Relaxed structures: amorphous SiO2/HfO2 with an oxide layer of 50% Cs and 50% Zr

Each slab has the added oxide between SiO2 below and HfO2 above. Learned potentials melted, quenched and relaxed it. DFT then relaxed only its middle, for up to 12 steps.

A slab (Cs4Hf24O106Si24Zr4), relaxed in r2SCAN:
162
Lattice="10.5 0 0 0 10.5 0 0 0 30" pbc="T T F"
O 6.974 1.133 5.268
O 4.211 0.313 5.449
O 1.548 0.157 5.493
O 9.504 0.503 5.458
O 8.792 3.213 5.458
Si 8.408 1.641 5.857
O 10.424 8.464 5.986
Si 5.689 0.572 6.119
O 9.564 5.928 6.106
Si 2.854 0.858 6.165
O 3.076 2.492 6.24
Si 0.152 10.073 6.152
Si 8.686 4.574 6.403
O 7.142 5.053 6.385
O 6.045 9.573 6.613
Si 9.586 7.378 6.883
O 4.683 4.481 7.002
O 8.088 7.968 6.983
O 5.433 1.809 7.156
Si 4.251 2.934 7.301
Si 5.97 5.375 7.449
O 8.391 1.663 7.492
O 5.741 6.997 7.528
Si 6.633 8.383 7.526
O 2.651 0.529 7.775
O 0.504 2.255 7.83
O 0.215 10.229 7.787
O 9.149 4.119 7.897
Si 9.465 2.589 8.294
Si 1.196 0.878 8.409
O 10.138 7.206 8.417
O 3.826 2.789 8.841
O 6.43 4.784 8.885
O 6.766 9.087 8.968
O 2.14 7.715 9.194
O 5.222 0.474 9.388
Si 0.581 7.655 9.657
O 4.568 8.093 9.674
Si 4.064 1.478 9.919
O 9.328 2.598 9.921
Si 5.498 9.442 9.897
O 0.92 1.006 9.98
O 3.092 0.189 10.432
Si 3.244 7.467 10.374
Si 6.407 4.834 10.482
O 0.609 9.069 10.518
O 0.291 6.49 10.747
O 1.018 3.888 10.842
O 2.804 5.962 10.822
Si 1.576 10.334 10.904
O 7.142 6.169 11.012
O 4.898 4.856 11.118
Si 10.065 3.209 11.239
O 6.726 3.395 11.232
O 4.333 2.201 11.339
Si 1.376 5.41 11.35
O 5.627 9.542 11.505
O 3.249 8.302 11.807
Si 5.178 3.47 11.95
O 9.281 4.356 12.049
O 10.193 2.031 12.383
O 7.862 8.213 12.413
O 1.448 0.121 12.495
Si 6.978 6.853 12.481
Si 4.682 8.728 12.593
O 5.446 7.273 12.828
O 9.417 10.081 12.89
O 1.189 5.461 12.955
Si 0.06 0.67 13.137
Cs 6.865 1.07 13.35
O 5.122 3.463 13.511
Zr 9.721 5.57 13.578
O 7.674 5.955 13.626
Si 8.88 8.703 13.563
O 9.998 7.601 13.895
O 4.443 9.531 13.909
Cs 3.265 1.602 14.618
O 0.202 0.815 14.747
Cs 2.544 7.412 14.829
O 8.063 9.155 14.912
O 9.962 4.636 15.325
Cs 6.357 4.614 15.818
Zr 10.101 0.926 16.645
Zr 7.262 8.847 16.713
O 5.164 1.764 16.856
O 8.977 2.547 17.02
O 5.432 7.911 16.953
O 1.113 2.336 17.096
Zr 0.062 4.183 17.079
O 8.28 7.285 17.144
O 8.304 0.124 17.449
O 1.423 5.703 17.435
O 0.425 0.116 18.372
Hf 4.924 2.099 18.617
O 9.497 5.165 18.572
O 6.745 3.297 18.743
O 3.1 8.43 18.729
Hf 8.203 1.853 18.849
O 3.122 3.225 18.795
Hf 5.05 7.526 18.819
O 6.93 8.601 18.896
Hf 1.669 6.92 18.951
O 10.342 7.912 18.982
Hf 1.587 1.763 19.134
Hf 8.478 6.952 19.126
O 3.481 0.715 19.237
O 10.197 2.701 19.21
O 6.449 6.087 19.294
O 3.679 6.053 19.42
O 6.341 0.882 19.523
O 8.749 0.352 20.225
Hf 10.35 9.581 20.219
O 1.284 5.517 20.333
Hf 10.093 4.325 20.413
Hf 3.105 4.4 20.395
Hf 6.824 4.438 20.413
Hf 3.08 9.632 20.384
Hf 7.005 9.789 20.465
O 1.402 0.34 20.663
O 5.004 8.716 20.699
O 8.334 3.054 20.834
O 4.971 3.505 20.824
O 8.52 5.623 20.775
O 1.543 3.061 20.88
O 1.549 8.299 20.856
O 8.555 8.368 20.854
O 3.231 4.306 22.52
O 6.742 4.304 22.523
O 10.239 4.306 22.523
O 3.235 9.554 22.515
O 6.743 9.554 22.517
O 10.237 9.555 22.516
O 3.233 1.777 22.715
O 6.739 1.776 22.713
O 10.235 1.778 22.718
O 3.237 7.026 22.716
O 6.735 7.024 22.712
O 10.234 7.025 22.716
Hf 1.484 2.893 23.007
Hf 4.986 2.891 23
Hf 8.487 2.895 23.005
Hf 1.485 8.14 22.998
Hf 4.987 8.141 23
Hf 8.486 8.142 22.998
Hf 3.234 0.302 24.102
Hf 6.738 0.305 24.102
Hf 10.235 0.302 24.104
Hf 3.234 5.554 24.107
Hf 6.735 5.557 24.106
Hf 10.235 5.555 24.109
O 1.484 1.448 24.533
O 4.986 1.45 24.525
O 8.485 1.452 24.532
O 1.487 4.259 24.483
O 4.982 4.26 24.471
O 8.49 4.26 24.482
O 1.484 6.702 24.53
O 4.987 6.702 24.533
O 8.482 6.703 24.53
O 1.488 9.505 24.472
O 4.987 9.509 24.471
O 8.489 9.509 24.474

A slab (Cs4Hf24O106Si24Zr4), relaxed in r2SCAN:
162
Lattice="10.5 0 0 0 10.5 0 0 0 30" pbc="T T F"
O 3.003 5.303 5.356
O 2.218 7.992 5.389
O 0.328 6.162 5.589
O 0.389 10.054 5.626
O 3.007 0.001 5.919
O 3.948 2.685 5.91
Si 1.937 6.441 5.894
O 8.006 0.011 6.047
O 5.602 4.932 6.136
O 9.13 8.247 6.115
Si 4.059 4.326 6.202
Si 1.809 9.397 6.151
O 8.254 5.712 6.354
Si 9.46 9.825 6.41
Si 9.542 6.713 6.467
Si 3.913 1.186 6.628
O 5.473 0.71 6.784
Si 6.841 5.403 7.133
Si 6.946 0.243 7.29
O 2.064 6.485 7.519
O 3.537 4.511 7.683
O 1.465 8.93 7.714
O 9.767 10.467 7.9
O 6.519 6.773 7.957
O 10.076 6.903 7.994
O 3.166 1.264 8.074
O 7.665 1.368 8.242
O 7.048 4.171 8.189
O 6.835 9.361 8.16
Si 1.074 7.456 8.354
O 1.021 4.457 8.716
Si 9.141 1.09 8.916
Si 2.631 4.525 8.974
Si 6.793 7.977 9.016
O 10.055 2.446 9.152
O 5.245 2.219 9.341
Si 3.662 1.798 9.523
Si 6.355 3.427 9.452
O 8.243 7.607 9.623
O 2.921 3.184 9.835
O 0.737 7.458 9.93
Si 0.105 4.08 9.996
O 2.977 5.751 9.979
O 5.63 8.06 10.123
O 5.635 4.668 10.227
O 8.86 0.083 10.28
O 9.569 5.371 10.312
Si 9.641 7.072 10.298
O 7.552 2.89 10.389
O 3.182 0.74 10.644
O 1.194 4.424 11.338
Si 2.589 5.399 11.525
O 9.518 8.098 11.599
Si 8.686 9.557 11.576
Si 5.867 8.052 11.733
Si 5.57 4.988 11.806
Si 7.54 2.696 12
O 7.145 9.04 11.966
Si 2.403 0.507 12.094
O 0.938 1.242 12.132
O 3.98 4.777 12.214
O 6.122 6.484 12.157
O 9.132 2.587 12.352
O 2.337 6.76 12.363
O 2.164 9.414 12.383
O 6.74 1.411 12.481
O 6.677 4.022 12.539
O 4.536 8.456 12.544
O 9.264 10.413 12.827
Si 10.051 1.348 13.025
Si 2.973 8.152 13.041
O 3.387 1.12 13.193
Zr 5.273 1.39 13.881
Cs 10.341 4.914 14.203
O 10.259 1.69 14.546
O 2.882 7.999 14.626
O 5.453 2.955 14.981
Cs 6.55 5.713 15.338
O 5.721 0.419 15.434
Cs 9.643 8.82 15.488
Cs 2.731 2.022 15.928
O 8.089 3.079 15.916
O 1.066 6.285 16.493
Zr 9.722 2.036 16.641
Zr 6.531 2.062 16.581
O 0.586 3.56 16.596
Zr 2.771 7.207 16.619
O 4.175 5.862 16.691
O 0.568 0.409 16.785
O 8.007 0.662 16.901
O 2.964 8.788 18.016
Hf 0.786 4.841 18.092
O 6.203 3.697 18.17
O 2.763 3.745 18.292
O 9.325 3.676 18.335
O 5.856 1.142 18.411
O 9.553 9.118 18.431
O 9.541 6.192 18.495
O 6.218 6.254 18.54
O 6.112 9.122 18.497
O 2.662 0.915 18.636
O 2.515 6.223 18.579
O 9.644 1.19 18.69
Hf 4.338 5.068 18.657
Hf 0.775 10.434 18.708
Hf 7.861 10.252 18.81
Hf 7.845 5.011 18.927
Hf 4.353 10.181 18.913
O 0.854 3.645 19.924
Hf 6.058 2.429 20.04
Hf 2.61 2.492 19.968
Hf 9.686 7.636 19.965
Hf 6.141 7.678 20.018
O 0.985 8.847 19.989
Hf 9.642 2.58 20.113
Hf 2.557 7.585 20.061
O 4.408 3.591 20.172
O 4.309 8.805 20.322
O 7.889 8.756 20.256
O 7.741 1.032 20.418
O 7.774 3.606 20.362
O 4.369 6.279 20.389
O 4.406 1.039 20.509
O 0.86 1.148 20.491
O 7.882 6.289 20.506
O 0.837 6.404 20.538
O 2.601 7.472 22.143
O 6.105 7.475 22.142
O 9.608 7.472 22.14
O 2.601 2.224 22.159
O 6.098 2.225 22.156
O 9.599 2.226 22.156
O 2.604 4.942 22.342
O 6.103 4.946 22.335
O 9.603 4.945 22.34
O 2.603 10.197 22.347
O 9.604 10.199 22.344
O 6.101 10.199 22.351
Hf 0.853 0.813 22.638
Hf 4.352 0.814 22.643
Hf 7.853 0.814 22.64
Hf 0.854 6.06 22.623
Hf 4.353 6.061 22.621
Hf 7.853 6.063 22.621
Hf 2.603 3.477 23.741
Hf 6.102 3.481 23.736
Hf 9.601 3.478 23.738
Hf 2.602 8.721 23.731
Hf 6.103 8.723 23.732
Hf 9.605 8.721 23.728
O 0.848 2.179 24.113
O 4.354 2.182 24.116
O 7.851 2.184 24.112
O 0.853 7.424 24.099
O 4.356 7.429 24.094
O 7.855 7.43 24.094
O 0.853 4.622 24.156
O 4.354 4.626 24.157
O 7.85 4.628 24.155
O 0.853 9.866 24.16
O 4.349 9.87 24.165
O 7.856 9.87 24.161

A slab (Cs4Hf24O106Si24Zr4), relaxed in r2SCAN:
162
Lattice="10.5 0 0 0 10.5 0 0 0 30" pbc="T T F"
O 2.867 2.865 5.524
O 5.545 3.432 5.49
O 0.218 3.483 5.485
O 0.972 0.906 5.622
O 7.656 1.917 5.559
O 0.403 8.743 5.679
O 8.999 10.304 5.678
O 10.279 6.094 5.796
O 8.203 4.44 5.895
Si 1.363 2.436 6.012
Si 7.058 3.302 6.107
Si 9.795 4.607 6.246
O 2.228 7.192 6.208
Si 0.024 10.211 6.2
Si 7.805 0.562 6.424
Si 4.264 2.882 6.37
Si 0.621 7.326 6.419
O 6.435 10.212 6.42
O 4.045 9.175 6.669
O 4.459 1.349 6.898
Si 3.308 7.849 7.217
Si 5.028 10.358 7.202
O 4.31 6.599 7.507
O 1.403 2.57 7.634
O 4.238 3.925 7.627
O 6.815 3.069 7.678
O 0.079 10.281 7.838
O 10.083 4.404 7.857
O 8.265 0.832 7.969
O 2.075 5.135 8.039
O 0.199 7.421 8.004
Si 3.682 5.298 8.261
Si 1.043 3.939 8.434
O 2.537 8.238 8.606
O 5.268 10.115 8.781
Si 9.358 0.05 8.89
Si 1.121 7.891 9.245
Si 6.943 3.104 9.31
O 8.492 9.187 9.427
O 3.725 5.563 9.845
O 6.851 1.548 9.891
O 8.193 3.992 9.876
O 1.026 3.893 10.043
Si 5.538 0.558 10.105
O 5.681 3.786 10.059
O 1.03 9.203 10.145
O 0.848 6.641 10.2
O 9.918 0.642 10.283
O 8.312 6.685 10.392
O 4.378 1.616 10.527
Si 8.373 8.265 10.794
Si 0.798 5.24 10.945
Si 8.329 5.176 11.038
Si 5.002 2.941 11.296
Si 0.195 9.991 11.271
Si 3.532 5.316 11.424
O 5.625 10.198 11.457
O 9.869 5.042 11.639
O 9.615 8.812 11.692
O 3.7 3.758 11.771
O 7.217 8.391 11.93
O 2.001 5.459 12
O 4.592 6.293 12.095
O 7.394 4.889 12.273
O 0.874 0.106 12.517
Cs 9.424 2.233 12.642
O 5.877 2.736 12.61
Si 6.195 9.362 12.716
O 5.055 8.466 13.437
Si 4.821 6.85 13.614
Cs 3.182 1.055 13.748
Cs 0.113 7.115 13.8
O 6.77 10.318 13.898
Zr 6.683 4.126 14.055
O 6.066 6.121 14.31
O 3.434 6.56 14.376
O 7.412 2.249 14.742
O 8.604 4.589 14.805
Si 6.812 0.842 15.22
O 4.697 3.952 15.166
O 1.003 4.526 15.162
Hf 2.852 5.065 15.6
O 10.188 1.794 15.758
O 5.361 1.157 15.902
Zr 9.867 3.76 15.991
O 0.204 8.704 16.096
O 7.784 0.094 16.354
Zr 9.958 0.001 16.628
Cs 7.562 7.035 16.681
Hf 5.033 2.924 16.902
O 6.841 3.851 16.947
O 2.424 6.494 16.896
O 2.905 3.548 16.966
Hf 1.677 8.206 17.441
O 1.376 10.444 17.413
O 9.524 4.544 17.946
O 9.173 9.465 18.32
O 6.408 1.82 18.433
O 9.025 1.721 18.476
O 4.66 4.573 18.487
O 6.223 8.874 18.518
O 3.89 1.861 18.558
O 3.251 9.059 18.589
Zr 7.41 0.001 18.69
Hf 7.719 3.516 18.685
O 0.585 7.601 18.929
Hf 2.435 0.472 19
Hf 2.712 3.837 18.959
O 1.383 2.286 19.296
O 7.325 5.461 19.33
O 1.369 5.088 19.639
Hf 9.987 5.419 19.833
Hf 4.844 8.92 19.933
Hf 10.159 1.688 20.13
Hf 10.028 8.867 20.087
Hf 5.205 1.836 20.182
Hf 5.535 5.226 20.152
O 0.877 10.419 20.177
O 6.191 0.077 20.344
O 6.482 3.372 20.421
O 4.495 7.016 20.435
O 9.271 3.577 20.485
O 3.705 0.143 20.61
O 8.842 0.075 20.588
O 9.137 7.114 20.621
O 3.822 3.543 20.654
O 4.99 1.816 22.252
O 10.242 1.817 22.254
O 4.993 5.318 22.254
O 10.243 5.318 22.255
O 4.993 8.816 22.255
O 10.242 8.816 22.253
O 2.464 1.815 22.448
O 7.714 1.814 22.448
O 2.463 5.313 22.449
O 7.715 5.314 22.449
O 2.465 8.812 22.449
O 7.714 8.814 22.449
Hf 3.577 0.064 22.736
Hf 8.828 0.064 22.736
Hf 3.578 3.563 22.737
Hf 8.829 3.563 22.737
Hf 3.579 7.063 22.738
Hf 8.828 7.065 22.738
Hf 0.992 1.812 23.837
Hf 6.241 1.812 23.837
Hf 0.992 5.312 23.84
Hf 6.243 5.312 23.839
Hf 0.993 8.811 23.839
Hf 6.242 8.812 23.838
O 4.946 0.067 24.21
O 10.196 0.066 24.211
O 4.947 3.566 24.209
O 10.196 3.566 24.212
O 4.946 7.066 24.213
O 10.196 7.068 24.213
O 2.138 0.062 24.26
O 7.388 0.062 24.26
O 2.138 3.562 24.263
O 7.388 3.562 24.262
O 2.137 7.06 24.262
O 7.387 7.062 24.261

A slab (Cs4Hf24O106Si24Zr4), relaxed in r2SCAN:
162
Lattice="10.5 0 0 0 10.5 0 0 0 30" pbc="T T F"
O 1.528 5.65 5.36
O 10.086 7.745 5.459
O 7.409 8.107 5.547
O 4.692 8.739 5.5
O 2.846 0.21 5.608
O 0.362 1.265 5.635
O 2.357 2.89 5.561
O 3.949 4.829 5.984
Si 0.961 7.053 6.041
O 2.122 8.178 5.979
O 8.904 10.155 6.029
Si 1.901 1.433 6.123
Si 2.369 4.428 6.114
Si 8.849 8.543 6.18
Si 3.306 9.261 6.207
O 8.444 2.309 6.26
O 6.804 4.389 6.273
Si 5.981 8.136 6.311
Si 9.491 1.085 6.48
Si 5.364 5.053 6.754
O 5.612 6.641 6.794
Si 8.04 3.655 7.084
O 9.398 4.539 7.335
O 1.598 4.3 7.57
O 0.579 6.617 7.558
O 6.166 9.104 7.619
O 1.927 1.31 7.756
O 8.875 8.168 7.754
O 3.611 9.394 7.806
O 9.86 1.13 8.068
Si 0.256 5.11 8.073
O 5.057 4.369 8.185
O 7.438 3.297 8.561
Si 4.966 9.235 8.697
Si 0.757 1.27 8.872
Si 6.088 3.817 9.333
Si 8.897 8.304 9.351
O 4.863 7.883 9.597
O 0.11 5.21 9.669
O 5.148 10.478 9.714
O 0.76 2.599 9.8
O 10.418 8.154 9.893
O 8.27 9.69 9.895
O 0.931 0.101 9.967
O 8.021 7.108 9.967
O 6.597 5.088 10.173
O 5.397 2.774 10.342
O 2.456 7.998 10.569
O 3.027 3.342 10.924
Si 7.551 6.027 11.036
Si 4.004 7.848 10.968
Si 0.944 8.025 11.114
Si 1.521 2.907 11.197
Si 5.268 0.02 11.332
Si 10.424 5.3 11.266
Si 0.507 0.241 11.538
Si 8.242 9.936 11.526
O 8.854 5.244 11.645
O 6.8 0.196 11.826
O 9.448 0.6 11.757
Si 4.408 2.956 11.758
O 4.135 6.454 11.751
O 0.625 6.629 11.886
O 4.553 9.126 11.858
O 4.431 1.239 12.042
O 0.627 4.015 11.968
O 1.456 1.487 12.091
O 0.926 9.303 12.161
O 6.665 6.438 12.345
O 5.442 4.137 12.354
O 8.503 8.685 12.404
Si 5.236 5.709 12.689
O 3.582 3.056 13.347
Cs 8.031 2.63 13.572
Zr 2.999 1.151 13.986
O 4.791 5.835 14.217
Cs 6.855 8.326 14.674
O 1.255 0.868 14.795
O 4.059 10.155 14.772
Zr 4.273 4.061 15.259
Cs 2.302 7.677 15.276
O 6.388 1.132 15.747
O 3.672 2.072 15.673
O 9.309 1.8 16.185
O 2.88 4.787 16.347
O 5.841 4.083 16.416
Zr 4.592 0.46 16.54
Zr 0.625 1.026 16.701
Cs 9.478 4.651 16.818
Hf 7.818 0.815 17.057
O 2.493 10.178 17.104
O 9.566 9.961 17.221
O 6.091 9.655 17.31
O 1.264 2.735 17.496
O 7.33 2.332 18.261
Hf 2.522 4.122 18.263
O 4.203 2.836 18.406
Hf 5.953 4.002 18.427
O 1.088 5.495 18.648
O 7.444 5.314 18.653
O 4.334 0.409 18.805
O 4.323 5.37 18.758
O 0.746 0.527 18.882
Hf 2.524 9.798 19.066
O 7.802 10.459 19.093
Hf 9.72 9.54 19.196
Hf 5.846 9.52 19.296
O 3.968 8.407 19.412
O 9.182 7.67 19.541
O 1.071 8.467 19.525
O 9.446 2.726 20.146
O 6.332 7.794 20.055
O 2.353 2.99 20.171
Hf 0.673 6.573 20.22
Hf 7.718 1.72 20.295
Hf 4.201 1.891 20.273
O 6.002 2.875 20.326
Hf 7.784 6.356 20.27
Hf 4.415 6.613 20.303
Hf 0.673 1.863 20.425
O 2.57 0.431 20.792
O 5.947 0.356 20.837
O 2.541 5.949 20.841
O 9.609 0.242 20.864
O 5.989 5.473 20.909
O 9.569 5.52 20.879
O 0.772 1.557 22.477
O 4.273 1.555 22.479
O 7.775 1.558 22.479
O 0.775 6.805 22.477
O 4.274 6.806 22.474
O 7.773 6.808 22.477
O 0.778 4.279 22.673
O 4.276 4.279 22.674
O 7.776 4.28 22.672
O 0.78 9.53 22.675
O 4.276 9.529 22.675
O 7.776 9.531 22.673
Hf 2.529 0.144 22.964
Hf 6.026 0.144 22.964
Hf 9.528 0.144 22.962
Hf 2.526 5.394 22.961
Hf 6.026 5.394 22.96
Hf 9.527 5.394 22.959
Hf 0.776 2.807 24.062
Hf 4.276 2.809 24.064
Hf 7.777 2.809 24.062
Hf 0.777 8.057 24.061
Hf 4.276 8.056 24.061
Hf 7.775 8.058 24.061
O 2.524 1.516 24.434
O 6.026 1.516 24.434
O 9.526 1.512 24.434
O 2.528 6.765 24.431
O 6.024 6.764 24.431
O 9.525 6.762 24.431
O 2.526 3.957 24.491
O 6.027 3.956 24.488
O 9.526 3.953 24.485
O 2.527 9.206 24.493
O 6.026 9.205 24.489
O 9.527 9.202 24.485

A slab (Cs4Hf24O106Si24Zr4), relaxed in r2SCAN:
162
Lattice="10.5 0 0 0 10.5 0 0 0 30" pbc="T T F"
O 2.196 9.582 5.29
O 3.457 1.497 5.43
O 4.907 9.695 5.449
O 2.229 6.995 5.575
O 3.56 4.339 5.673
O 10.252 8.343 5.806
Si 3.481 10.419 5.861
Si 1.383 8.343 6.009
O 7.583 8.795 6.061
Si 2.72 5.62 6.339
Si 3.714 2.834 6.36
Si 6.082 9.27 6.526
O 9.355 0.16 6.646
O 10.402 2.577 6.57
O 1.267 4.969 6.66
Si 9.071 9.065 6.717
O 5.261 2.635 6.88
O 6.335 0.138 7.341
Si 0.986 3.529 7.334
Si 9.438 1.567 7.426
O 5.471 8.047 7.389
O 2.467 2.821 7.457
O 3.37 10.364 7.501
O 7.912 2.169 7.579
O 3.667 6.087 7.586
O 1.453 8.596 7.615
Si 6.341 1.71 7.696
O 9.073 8.654 8.305
Si 4.519 7.212 8.398
Si 2.511 9.425 8.519
O 0.241 3.894 8.707
O 10.253 1.353 8.82
O 9.43 6.233 9.046
O 3.45 8.221 9.109
O 5.746 1.967 9.199
Si 9.435 4.655 9.296
O 5.502 6.46 9.451
Si 9.312 7.733 9.597
O 1.672 10.337 9.574
O 8.286 3.893 9.903
Si 0.419 0.749 10.182
Si 5.178 0.991 10.307
O 7.864 7.676 10.307
O 0.174 8.054 10.377
O 6.194 10.307 10.523
Si 6.504 6.892 10.694
O 3.77 1.158 10.907
O 0.849 2.072 11.03
Cs 3.529 4.231 11.028
O 9.867 10.482 11.184
O 5.637 7.976 11.498
O 6.733 5.689 11.697
Si 0.87 8.088 11.918
Si 6.201 9.423 11.939
O 1.086 6.487 12.23
O 2.09 9.059 12.216
O 7.716 9.444 12.382
Si 0.598 2.495 12.619
Si 9.268 9.78 12.579
O 9.1 5.368 12.746
O 0.957 4.087 12.75
O 10.05 8.408 12.817
O 5.112 9.951 12.919
O 9.57 2.426 13.126
Si 7.501 5.315 13.119
Zr 3.443 0.555 13.207
O 4.702 2.216 13.165
Si 0.169 5.483 13.186
O 6.842 3.865 13.323
O 1.679 1.62 13.42
O 7.184 1.45 13.843
Cs 3.892 7.125 13.834
O 9.429 0.078 13.951
Si 6.051 2.616 13.992
Si 8.758 1.537 14.256
O 7.11 6.243 14.369
O 0.33 5.869 14.716
O 3.72 0.099 15.048
O 5.608 2.977 15.487
O 8.986 2.011 15.748
Cs 2.406 3.57 15.652
O 5.377 8.09 16.238
Zr 6.884 6.578 16.417
O 2.158 7.19 16.519
O 6.749 0.338 16.591
O 8.792 7.345 16.637
Cs 1.359 10.337 16.583
O 4.93 5.57 16.684
Hf 0.252 6.587 16.659
Zr 4.925 10.304 16.71
O 9.376 10.104 17.339
Zr 5.454 3.606 17.375
O 7.257 4.747 17.366
O 0.555 4.902 17.433
Hf 3.891 7.179 17.445
Hf 8.304 1.229 17.542
O 4.355 1.549 17.587
O 1.751 2.392 18.117
O 3.86 9.118 18.11
O 9.386 2.773 18.448
O 6.918 7.631 18.389
O 10.498 7.675 18.526
Hf 8.687 8.682 18.46
O 6.73 2.409 18.583
O 3.861 3.916 18.605
Hf 0.634 3.637 19.028
O 7.758 0.004 19.305
Hf 7.94 4.064 19.343
O 3.843 6.612 19.319
Hf 3.365 1.839 19.45
O 2.255 0.24 19.732
O 9.437 5.247 19.75
O 6.285 5.226 19.886
O 1.567 5.438 19.946
O 4.836 0.345 20.096
Hf 3.391 9.245 20.156
Hf 3.492 4.867 20.287
Hf 0.169 6.801 20.331
Hf 6.677 7.068 20.29
Hf 6.585 1.276 20.409
O 8.631 7.853 20.529
O 2.07 3.114 20.578
O 4.984 2.834 20.726
O 1.695 8.114 20.742
O 8.17 2.711 20.767
O 5.19 8.218 20.786
O 3.374 4.412 22.373
O 6.877 4.414 22.372
O 10.375 4.413 22.371
O 3.371 9.66 22.353
O 6.874 9.661 22.355
O 10.375 9.661 22.354
O 3.379 1.887 22.562
O 6.878 1.89 22.564
O 10.376 1.89 22.562
O 3.376 7.135 22.556
O 6.876 7.135 22.555
O 10.375 7.135 22.554
Hf 1.626 8.252 22.838
Hf 5.126 8.252 22.838
Hf 8.626 8.251 22.838
Hf 1.628 3.004 22.858
Hf 5.127 3.004 22.859
Hf 8.627 3.006 22.858
Hf 3.377 0.413 23.941
Hf 6.878 0.415 23.942
Hf 10.377 0.415 23.941
Hf 3.375 5.672 23.952
Hf 6.875 5.672 23.952
Hf 10.376 5.671 23.951
O 1.624 4.38 24.327
O 5.126 4.38 24.326
O 8.624 4.38 24.327
O 1.627 9.627 24.306
O 5.125 9.626 24.305
O 8.629 9.624 24.306
O 1.627 1.565 24.378
O 5.129 1.564 24.38
O 8.627 1.564 24.38
O 1.625 6.821 24.371
O 5.126 6.822 24.373
O 8.625 6.821 24.373

A slab (Cs4Hf24O106Si24Zr4), relaxed in r2SCAN:
162
Lattice="10.5 0 0 0 10.5 0 0 0 30" pbc="T T F"
O 2.8 1.732 5.257
O 3.78 4.45 5.35
O 2.109 9.531 5.49
O 5.702 6.305 5.605
O 2.849 6.98 5.682
Si 3.501 2.99 6.039
Si 4.111 5.93 6.001
O 8.087 7.658 6.076
Si 2.239 0.499 6.188
Si 1.842 8.138 6.331
O 0.204 7.961 6.388
O 4.866 2.257 6.529
O 8.111 5.045 6.478
Si 7.133 6.383 6.478
O 0.777 1.049 6.615
O 9.102 10.183 6.593
Si 9.228 8.556 6.845
O 8.94 2.442 6.902
Si 9.775 1.052 7.202
O 2.535 3.349 7.304
O 3.264 0.193 7.469
Si 8.142 3.76 7.503
O 4.159 5.885 7.625
O 6.579 3.515 7.781
O 2.259 8.384 7.9
Si 5.511 2.351 8.004
O 6.653 6.576 8.02
O 4.837 8.443 8.034
O 8.918 8.432 8.436
Si 3.508 9.333 8.363
Si 5.133 6.892 8.468
O 6.283 1.079 8.649
O 9.939 0.973 8.822
Si 2.794 3.078 8.873
O 8.663 4.085 9.014
O 4.367 2.756 9.073
O 1.726 2.046 9.471
O 2.59 4.494 9.678
O 3.468 9.722 9.904
O 4.802 6.722 9.978
Si 8.482 8.47 10.017
Si 0.301 1.585 10.1
Si 6.79 0.719 10.151
O 7.743 9.92 10.172
O 7.493 7.207 10.388
Si 8.459 3.413 10.468
O 7.463 2.115 10.662
O 9.912 2.763 10.79
O 5.549 0.351 11.128
Si 2.425 4.879 11.231
O 9.61 8.348 11.204
O 0.711 0.626 11.348
O 7.788 4.62 11.323
Si 4.195 9.99 11.323
Si 4.552 6.949 11.529
O 0.85 4.975 11.563
Si 7.341 6.154 11.641
O 3.109 6.282 11.764
O 4.517 8.516 11.97
O 3.169 3.733 12.128
O 3.205 0.343 12.238
O 5.798 6.17 12.212
Si 1.665 0.661 12.689
O 8.2 6.777 12.827
Si 9.477 7.797 12.773
Si 0.295 5.181 13.104
O 0.229 6.849 13.227
O 1.647 2.117 13.453
Si 2.58 3.451 13.626
O 9.552 4.405 13.619
O 9.148 8.924 13.84
O 1.251 10.146 13.834
Cs 7.724 2.188 14.029
O 1.649 4.751 14.009
O 3.683 3.273 14.769
Cs 2.767 7.683 14.806
O 6.875 10.035 15.621
O 9.638 0.741 15.744
Zr 1.093 0.287 15.812
Zr 8.842 9.404 15.764
O 3.317 0.311 16.025
Cs 6.149 5.742 16.319
O 0.498 9.051 16.295
Cs 10.285 5.377 16.389
Zr 3.481 2.372 16.598
Zr 5.288 10.096 16.764
O 1.468 2.14 17.015
O 4.741 8.183 17.045
O 8.425 7.976 17.114
O 5.269 1.702 17.189
O 3.818 3.829 17.947
O 6.073 9.687 18.619
O 10.096 3.893 18.894
O 6.857 4.048 18.873
O 3.041 9.284 18.942
O 10.062 1.379 19.014
O 3.182 1.598 19.038
O 10.305 6.639 18.984
O 3.121 6.714 19.005
O 6.663 6.915 19.047
O 10.297 9.144 19.015
Hf 1.257 2.522 19.081
Hf 5.12 2.702 19.141
Hf 8.614 7.881 19.099
Hf 4.829 8.043 19.133
O 6.856 1.553 19.157
Hf 1.465 8.049 19.449
Hf 8.451 2.757 19.494
O 1.65 4.173 20.271
O 8.263 9.421 20.415
Hf 10.127 0.02 20.521
Hf 3.179 0.12 20.498
Hf 6.575 0.062 20.477
O 4.9 4.213 20.519
Hf 10.245 5.278 20.475
Hf 3.258 5.398 20.514
Hf 6.701 5.417 20.453
O 4.869 9.393 20.759
O 1.357 1.442 20.878
O 4.935 1.469 20.906
O 8.463 4.185 20.876
O 4.936 6.705 20.935
O 8.512 6.664 20.871
O 1.443 9.418 20.906
O 8.499 1.412 21.044
O 1.433 6.661 20.999
O 3.189 0.289 22.62
O 6.688 0.289 22.62
O 10.188 0.291 22.619
O 3.189 5.54 22.619
O 6.689 5.539 22.621
O 10.188 5.541 22.622
O 3.189 2.816 22.815
O 6.689 2.817 22.817
O 10.189 2.817 22.816
O 3.189 8.067 22.817
O 6.69 8.066 22.817
O 10.19 8.069 22.813
Hf 1.438 1.704 23.102
Hf 4.939 1.704 23.104
Hf 8.438 1.705 23.104
Hf 1.438 6.955 23.105
Hf 4.939 6.954 23.105
Hf 8.44 6.954 23.104
Hf 3.189 4.29 24.203
Hf 6.689 4.291 24.205
Hf 10.189 4.29 24.205
Hf 3.189 9.54 24.204
Hf 6.691 9.539 24.204
Hf 10.19 9.539 24.202
O 1.437 0.335 24.575
O 4.939 0.334 24.577
O 8.438 0.334 24.577
O 1.438 3.143 24.627
O 4.939 3.144 24.628
O 8.44 3.146 24.629
O 1.442 5.584 24.577
O 4.935 5.585 24.577
O 8.436 5.586 24.579
O 1.438 8.394 24.629
O 4.94 8.394 24.629
O 8.442 8.393 24.629
